Relaxed structures from a DFT study of Be on Ru's site at the coherent twin boundary on (10-12) in Ru (P63/mmc)

They can include metastable forms and reference structures, such as a clean host or a free molecule. Learned potentials proposed many of the starting structures, and made any amorphous part.

A guest at one site (BeRu263), relaxed in r2SCAN:
264
Lattice="8.1128 -6.3332 0 8.1128 6.3332 0 0 0 34.8499" pbc="T T T"
Ru 8.113 5.956 0.444
Ru 2.702 -0.396 0.464
Ru 5.408 -0.403 0.462
Ru 8.113 -0.403 0.46
Ru 10.818 -0.403 0.462
Ru 13.523 -0.396 0.464
Ru 5.419 -4.154 0.985
Ru 10.807 -4.154 0.985
Be 8.113 -4.144 0.977
Ru 5.388 2.186 0.979
Ru 8.113 2.184 0.98
Ru 10.838 2.186 0.979
Ru 4.059 -2.139 2.015
Ru 6.779 -2.149 2.027
Ru 9.447 -2.149 2.027
Ru 12.167 -2.139 2.015
Ru 6.761 4.19 2.017
Ru 9.465 4.19 2.017
Ru 1.353 0.462 2.549
Ru 14.872 0.462 2.549
Ru 4.057 0.452 2.556
Ru 6.762 0.453 2.556
Ru 9.463 0.453 2.556
Ru 12.169 0.452 2.556
Ru 5.411 -3.863 3.611
Ru 10.815 -3.863 3.611
Ru 8.113 -3.843 3.597
Ru 5.409 2.477 3.612
Ru 8.113 2.462 3.607
Ru 10.816 2.477 3.612
Ru 2.694 -1.257 4.093
Ru 5.407 -1.272 4.108
Ru 8.113 -1.283 4.092
Ru 10.818 -1.272 4.108
Ru 13.532 -1.257 4.093
Ru 8.113 5.062 4.106
Ru 1.351 0.718 5.187
Ru 4.057 0.719 5.188
Ru 6.76 0.717 5.185
Ru 9.466 0.717 5.185
Ru 12.169 0.719 5.188
Ru 14.875 0.718 5.187
Ru 4.058 -3.035 5.711
Ru 6.764 -3.034 5.714
Ru 9.462 -3.034 5.714
Ru 12.168 -3.035 5.711
Ru 6.763 3.3 5.718
Ru 9.463 3.3 5.718
Ru 2.704 -1.037 6.681
Ru 5.411 -1.045 6.679
Ru 8.113 -1.035 6.684
Ru 10.815 -1.045 6.679
Ru 13.522 -1.037 6.681
Ru 8.113 5.296 6.685
Ru 8.113 -4.638 7.326
Ru 2.705 1.696 7.327
Ru 5.409 1.703 7.33
Ru 8.113 1.684 7.317
Ru 10.816 1.703 7.33
Ru 13.521 1.696 7.327
Ru 4.057 -2.749 8.639
Ru 6.76 -2.746 8.642
Ru 9.466 -2.746 8.642
Ru 12.169 -2.749 8.639
Ru 1.35 -0.157 8.634
Ru 4.06 -0.16 8.631
Ru 6.754 -0.157 8.634
Ru 9.472 -0.157 8.634
Ru 12.165 -0.16 8.631
Ru 14.876 -0.157 8.634
Ru 6.761 3.588 8.643
Ru 9.465 3.588 8.643
Ru 8.113 -4.639 9.947
Ru 2.704 1.691 9.947
Ru 5.408 1.694 9.945
Ru 10.818 1.694 9.945
Ru 13.522 1.691 9.947
Ru 8.113 1.686 9.951
Ru 2.705 -1.033 10.584
Ru 5.408 -1.033 10.588
Ru 8.113 -1.029 10.584
Ru 10.817 -1.033 10.588
Ru 13.521 -1.033 10.584
Ru 8.113 5.301 10.587
Ru 4.057 -3.031 11.556
Ru 6.76 -3.03 11.555
Ru 9.465 -3.03 11.555
Ru 12.169 -3.031 11.556
Ru 6.761 3.302 11.555
Ru 9.465 3.302 11.555
Ru 1.352 0.721 12.088
Ru 4.056 0.72 12.089
Ru 6.76 0.721 12.089
Ru 9.465 0.721 12.089
Ru 12.169 0.72 12.089
Ru 14.873 0.721 12.088
Ru 2.704 -1.27 13.166
Ru 5.409 -1.27 13.167
Ru 8.113 -1.27 13.167
Ru 10.817 -1.27 13.167
Ru 13.521 -1.27 13.166
Ru 8.113 5.063 13.166
Ru 5.409 -3.859 13.662
Ru 8.113 -3.858 13.661
Ru 10.817 -3.859 13.662
Ru 5.408 2.475 13.662
Ru 8.113 2.475 13.662
Ru 10.817 2.475 13.662
Ru 1.352 0.456 14.719
Ru 4.056 0.455 14.72
Ru 6.761 0.456 14.72
Ru 9.465 0.456 14.72
Ru 12.169 0.455 14.72
Ru 14.874 0.456 14.719
Ru 4.056 -2.137 15.26
Ru 6.761 -2.137 15.261
Ru 9.465 -2.137 15.261
Ru 12.169 -2.137 15.26
Ru 6.761 4.196 15.26
Ru 9.465 4.196 15.26
Ru 5.408 -4.145 16.297
Ru 8.113 -4.146 16.298
Ru 10.817 -4.145 16.297
Ru 5.409 2.188 16.298
Ru 8.113 2.188 16.298
Ru 10.817 2.188 16.298
Ru 2.704 -0.396 16.818
Ru 5.409 -0.396 16.818
Ru 8.113 -0.397 16.818
Ru 10.817 -0.396 16.818
Ru 13.522 -0.396 16.818
Ru 8.113 5.937 16.817
Ru 4.056 -2.416 17.885
Ru 6.761 -2.417 17.885
Ru 9.465 -2.417 17.885
Ru 12.169 -2.416 17.885
Ru 6.761 3.917 17.885
Ru 9.465 3.917 17.885
Ru 6.761 -5.001 18.404
Ru 9.465 -5.001 18.404
Ru 4.056 1.333 18.404
Ru 6.761 1.333 18.404
Ru 9.465 1.333 18.404
Ru 12.169 1.333 18.404
Ru 2.704 -0.675 19.442
Ru 5.409 -0.676 19.442
Ru 8.113 -0.676 19.442
Ru 10.817 -0.676 19.442
Ru 13.521 -0.675 19.442
Ru 8.113 5.657 19.442
Ru 5.408 -3.269 19.983
Ru 8.113 -3.269 19.983
Ru 10.817 -3.269 19.983
Ru 5.408 3.064 19.983
Ru 8.113 3.065 19.982
Ru 10.817 3.064 19.983
Ru 1.352 1.046 21.041
Ru 4.056 1.046 21.041
Ru 6.76 1.046 21.04
Ru 9.465 1.046 21.04
Ru 12.169 1.046 21.041
Ru 14.874 1.046 21.041
Ru 4.056 -1.543 21.536
Ru 6.76 -1.544 21.535
Ru 9.465 -1.544 21.535
Ru 12.169 -1.543 21.536
Ru 6.761 4.79 21.536
Ru 9.465 4.79 21.536
Ru 5.409 -3.533 22.615
Ru 8.113 -3.533 22.615
Ru 10.817 -3.533 22.615
Ru 5.408 2.8 22.614
Ru 8.113 2.8 22.615
Ru 10.817 2.8 22.614
Ru 8.113 -6.115 23.147
Ru 2.705 0.219 23.145
Ru 5.409 0.218 23.146
Ru 8.113 0.218 23.144
Ru 10.817 0.218 23.146
Ru 13.521 0.219 23.145
Ru 4.056 -1.78 24.116
Ru 6.76 -1.78 24.115
Ru 9.466 -1.78 24.115
Ru 12.169 -1.78 24.116
Ru 6.76 4.554 24.115
Ru 9.466 4.554 24.115
Ru 6.76 -4.509 24.758
Ru 9.465 -4.509 24.758
Ru 4.056 1.824 24.759
Ru 6.761 1.823 24.756
Ru 9.464 1.823 24.756
Ru 12.17 1.824 24.759
Ru 5.408 -2.657 26.067
Ru 8.113 -2.655 26.067
Ru 10.817 -2.657 26.067
Ru 2.704 -0.067 26.072
Ru 5.409 -0.068 26.066
Ru 8.113 -0.062 26.076
Ru 10.817 -0.068 26.066
Ru 13.522 -0.067 26.072
Ru 5.41 3.677 26.068
Ru 8.113 3.677 26.067
Ru 10.816 3.677 26.068
Ru 8.113 6.267 26.065
Ru 6.761 -4.509 27.379
Ru 9.465 -4.509 27.379
Ru 4.058 1.824 27.378
Ru 6.761 1.822 27.373
Ru 9.465 1.822 27.373
Ru 12.168 1.824 27.378
Ru 4.056 -1.781 28.019
Ru 6.76 -1.784 28.02
Ru 9.466 -1.784 28.02
Ru 12.17 -1.781 28.019
Ru 6.762 4.55 28.02
Ru 9.464 4.55 28.02
Ru 8.113 -6.11 28.999
Ru 2.704 0.216 28.988
Ru 5.409 0.216 28.99
Ru 8.113 0.215 28.983
Ru 10.816 0.216 28.99
Ru 13.522 0.216 28.988
Ru 5.408 -3.535 29.522
Ru 8.113 -3.534 29.522
Ru 10.817 -3.535 29.522
Ru 5.411 2.796 29.518
Ru 8.113 2.807 29.529
Ru 10.814 2.796 29.518
Ru 4.059 -1.546 30.6
Ru 6.762 -1.547 30.597
Ru 9.464 -1.547 30.597
Ru 12.166 -1.546 30.6
Ru 6.761 4.789 30.6
Ru 9.465 4.789 30.6
Ru 1.354 1.042 31.095
Ru 4.058 1.045 31.095
Ru 6.76 1.04 31.09
Ru 9.466 1.04 31.09
Ru 12.167 1.045 31.095
Ru 14.872 1.042 31.095
Ru 5.407 -3.274 32.152
Ru 8.113 -3.272 32.154
Ru 10.818 -3.274 32.152
Ru 5.411 3.069 32.157
Ru 8.113 3.061 32.151
Ru 10.815 3.069 32.157
Ru 2.705 -0.679 32.688
Ru 5.42 -0.691 32.702
Ru 8.113 -0.677 32.691
Ru 10.806 -0.691 32.702
Ru 13.52 -0.679 32.688
Ru 8.113 5.668 32.702
Ru 6.779 -5.013 33.734
Ru 9.447 -5.013 33.734
Ru 4.059 1.329 33.726
Ru 6.758 1.331 33.73
Ru 9.467 1.331 33.73
Ru 12.167 1.329 33.726
Ru 4.056 -2.418 34.247
Ru 12.169 -2.418 34.247
Ru 6.764 3.917 34.246
Ru 9.462 3.917 34.246
Ru 6.772 -2.424 34.25
Ru 9.453 -2.424 34.25

A guest at one site (BeRu263), relaxed in r2SCAN:
264
Lattice="8.1128 -6.3332 0 8.1128 6.3332 0 0 0 34.8499" pbc="T T T"
Ru 2.726 -0.396 0.46
Ru 5.417 -0.392 0.457
Be 8.113 -0.396 0.462
Ru 10.809 -0.392 0.457
Ru 13.5 -0.396 0.46
Ru 8.113 5.937 0.46
Ru 5.408 -4.141 0.979
Ru 8.113 -4.143 0.981
Ru 10.818 -4.141 0.979
Ru 5.411 2.184 0.976
Ru 8.113 2.172 0.994
Ru 10.814 2.184 0.976
Ru 4.057 -2.139 2.014
Ru 6.773 -2.134 2.011
Ru 9.453 -2.134 2.011
Ru 12.169 -2.139 2.014
Ru 6.762 4.196 2.017
Ru 9.463 4.196 2.017
Ru 1.355 0.456 2.553
Ru 4.053 0.458 2.557
Ru 6.782 0.467 2.551
Ru 9.443 0.467 2.551
Ru 12.173 0.458 2.557
Ru 14.871 0.456 2.553
Ru 8.113 -3.859 3.614
Ru 5.421 -3.845 3.6
Ru 10.805 -3.845 3.6
Ru 5.408 2.475 3.611
Ru 8.113 2.462 3.598
Ru 10.818 2.475 3.611
Ru 2.702 -1.275 4.1
Ru 5.409 -1.266 4.101
Ru 8.113 -1.27 4.099
Ru 10.816 -1.266 4.101
Ru 13.524 -1.275 4.1
Ru 8.113 5.066 4.105
Ru 1.354 0.722 5.189
Ru 4.056 0.719 5.183
Ru 6.758 0.722 5.184
Ru 9.468 0.722 5.184
Ru 12.17 0.719 5.183
Ru 14.872 0.722 5.189
Ru 4.059 -3.03 5.712
Ru 6.761 -3.029 5.72
Ru 9.465 -3.029 5.72
Ru 12.167 -3.03 5.712
Ru 6.759 3.301 5.713
Ru 9.467 3.301 5.713
Ru 2.703 -1.03 6.686
Ru 5.407 -1.033 6.682
Ru 8.113 -1.028 6.681
Ru 10.819 -1.033 6.682
Ru 13.523 -1.03 6.686
Ru 8.113 5.292 6.68
Ru 8.113 -4.632 7.33
Ru 2.704 1.694 7.324
Ru 5.407 1.699 7.326
Ru 8.113 1.686 7.314
Ru 10.819 1.699 7.326
Ru 13.522 1.694 7.324
Ru 4.057 -2.749 8.642
Ru 6.759 -2.747 8.635
Ru 9.467 -2.747 8.635
Ru 12.168 -2.749 8.642
Ru 1.351 -0.157 8.637
Ru 4.057 -0.159 8.636
Ru 6.758 -0.158 8.636
Ru 9.468 -0.158 8.636
Ru 12.168 -0.159 8.636
Ru 14.875 -0.157 8.637
Ru 6.76 3.589 8.64
Ru 9.465 3.589 8.64
Ru 8.113 -4.637 9.942
Ru 2.704 1.692 9.947
Ru 5.408 1.695 9.944
Ru 8.113 1.693 9.941
Ru 10.817 1.695 9.944
Ru 13.521 1.692 9.947
Ru 2.704 -1.036 10.587
Ru 5.408 -1.035 10.587
Ru 8.113 -1.036 10.586
Ru 10.817 -1.035 10.587
Ru 13.522 -1.036 10.587
Ru 8.113 5.296 10.587
Ru 4.056 -3.034 11.557
Ru 6.76 -3.034 11.558
Ru 9.466 -3.034 11.558
Ru 12.169 -3.034 11.557
Ru 6.761 3.299 11.556
Ru 9.464 3.299 11.556
Ru 1.352 0.719 12.089
Ru 4.057 0.718 12.089
Ru 6.761 0.718 12.088
Ru 9.464 0.718 12.088
Ru 12.169 0.718 12.089
Ru 14.874 0.719 12.089
Ru 2.704 -1.272 13.167
Ru 5.409 -1.272 13.167
Ru 8.113 -1.272 13.167
Ru 10.817 -1.272 13.167
Ru 13.522 -1.272 13.167
Ru 8.113 5.062 13.166
Ru 5.408 -3.861 13.662
Ru 8.113 -3.861 13.662
Ru 10.817 -3.861 13.662
Ru 5.409 2.472 13.661
Ru 8.113 2.472 13.662
Ru 10.817 2.472 13.661
Ru 1.352 0.453 14.72
Ru 4.056 0.454 14.72
Ru 6.761 0.454 14.72
Ru 9.465 0.454 14.72
Ru 12.169 0.454 14.72
Ru 14.874 0.453 14.72
Ru 4.056 -2.139 15.261
Ru 6.761 -2.139 15.261
Ru 9.465 -2.139 15.261
Ru 12.169 -2.139 15.261
Ru 6.761 4.194 15.261
Ru 9.465 4.194 15.261
Ru 5.409 -4.148 16.299
Ru 8.113 -4.148 16.299
Ru 10.817 -4.148 16.299
Ru 5.409 2.185 16.299
Ru 8.113 2.186 16.298
Ru 10.817 2.185 16.299
Ru 2.704 -0.398 16.818
Ru 5.409 -0.398 16.818
Ru 8.113 -0.399 16.818
Ru 10.817 -0.398 16.818
Ru 13.521 -0.398 16.818
Ru 8.113 5.934 16.818
Ru 4.056 -2.419 17.885
Ru 6.761 -2.419 17.885
Ru 9.465 -2.419 17.885
Ru 12.169 -2.419 17.885
Ru 6.761 3.914 17.885
Ru 9.465 3.914 17.885
Ru 6.761 -5.003 18.405
Ru 9.465 -5.003 18.405
Ru 4.056 1.331 18.405
Ru 6.761 1.331 18.405
Ru 9.465 1.331 18.405
Ru 12.169 1.331 18.405
Ru 2.704 -0.678 19.442
Ru 5.409 -0.678 19.443
Ru 8.113 -0.677 19.442
Ru 10.817 -0.678 19.443
Ru 13.521 -0.678 19.442
Ru 8.113 5.655 19.442
Ru 5.408 -3.271 19.983
Ru 8.113 -3.271 19.984
Ru 10.817 -3.271 19.983
Ru 5.409 3.062 19.983
Ru 8.113 3.062 19.983
Ru 10.817 3.062 19.983
Ru 1.352 1.044 21.042
Ru 4.056 1.044 21.041
Ru 6.761 1.044 21.041
Ru 9.465 1.044 21.041
Ru 12.169 1.044 21.041
Ru 14.874 1.044 21.042
Ru 4.056 -1.545 21.536
Ru 6.761 -1.545 21.536
Ru 9.465 -1.545 21.536
Ru 12.169 -1.545 21.536
Ru 6.76 4.788 21.536
Ru 9.465 4.788 21.536
Ru 5.409 -3.536 22.616
Ru 8.113 -3.534 22.614
Ru 10.817 -3.536 22.616
Ru 5.408 2.798 22.615
Ru 8.113 2.799 22.615
Ru 10.817 2.798 22.615
Ru 8.113 -6.117 23.149
Ru 2.704 0.217 23.146
Ru 5.409 0.217 23.147
Ru 8.113 0.217 23.147
Ru 10.817 0.217 23.147
Ru 13.521 0.217 23.146
Ru 4.057 -1.782 24.117
Ru 6.761 -1.782 24.116
Ru 9.465 -1.782 24.116
Ru 12.169 -1.782 24.117
Ru 6.761 4.551 24.115
Ru 9.465 4.551 24.115
Ru 6.76 -4.51 24.758
Ru 9.466 -4.51 24.758
Ru 4.056 1.823 24.758
Ru 6.76 1.822 24.758
Ru 9.465 1.822 24.758
Ru 12.17 1.823 24.758
Ru 5.41 -2.656 26.069
Ru 8.113 -2.657 26.07
Ru 10.816 -2.656 26.069
Ru 2.704 -0.067 26.072
Ru 5.409 -0.067 26.067
Ru 8.113 -0.068 26.068
Ru 10.817 -0.067 26.067
Ru 13.522 -0.067 26.072
Ru 5.408 3.676 26.068
Ru 8.113 3.677 26.068
Ru 10.817 3.676 26.068
Ru 8.113 6.264 26.057
Ru 6.761 -4.515 27.375
Ru 9.464 -4.515 27.375
Ru 4.055 1.825 27.38
Ru 6.76 1.822 27.378
Ru 9.465 1.822 27.378
Ru 12.17 1.825 27.38
Ru 4.056 -1.784 28.022
Ru 6.762 -1.781 28.021
Ru 9.464 -1.781 28.021
Ru 12.17 -1.784 28.022
Ru 6.76 4.551 28.018
Ru 9.466 4.551 28.018
Ru 8.113 -6.111 28.999
Ru 2.702 0.214 28.984
Ru 5.408 0.217 28.989
Ru 8.113 0.219 28.99
Ru 10.818 0.217 28.989
Ru 13.524 0.214 28.984
Ru 5.41 -3.529 29.529
Ru 8.113 -3.535 29.519
Ru 10.816 -3.529 29.529
Ru 5.409 2.797 29.524
Ru 8.113 2.799 29.519
Ru 10.817 2.797 29.524
Ru 4.058 -1.544 30.603
Ru 6.763 -1.546 30.602
Ru 9.463 -1.546 30.602
Ru 12.168 -1.544 30.603
Ru 6.762 4.786 30.596
Ru 9.463 4.786 30.596
Ru 1.354 1.045 31.093
Ru 4.054 1.043 31.091
Ru 6.764 1.045 31.093
Ru 9.462 1.045 31.093
Ru 12.171 1.043 31.091
Ru 14.872 1.045 31.093
Ru 5.408 -3.268 32.15
Ru 8.113 -3.259 32.162
Ru 10.818 -3.268 32.15
Ru 5.418 3.05 32.161
Ru 10.807 3.05 32.161
Ru 8.113 3.063 32.152
Ru 2.703 -0.681 32.689
Ru 5.41 -0.675 32.693
Ru 8.113 -0.694 32.708
Ru 10.816 -0.675 32.693
Ru 13.522 -0.681 32.689
Ru 8.113 5.664 32.693
Ru 6.763 -5.001 33.728
Ru 9.462 -5.001 33.728
Ru 4.055 1.333 33.728
Ru 6.76 1.323 33.735
Ru 9.465 1.323 33.735
Ru 12.171 1.333 33.728
Ru 4.058 -2.417 34.247
Ru 6.779 -2.407 34.236
Ru 9.447 -2.407 34.236
Ru 12.168 -2.417 34.247
Ru 6.761 3.919 34.246
Ru 9.465 3.919 34.246
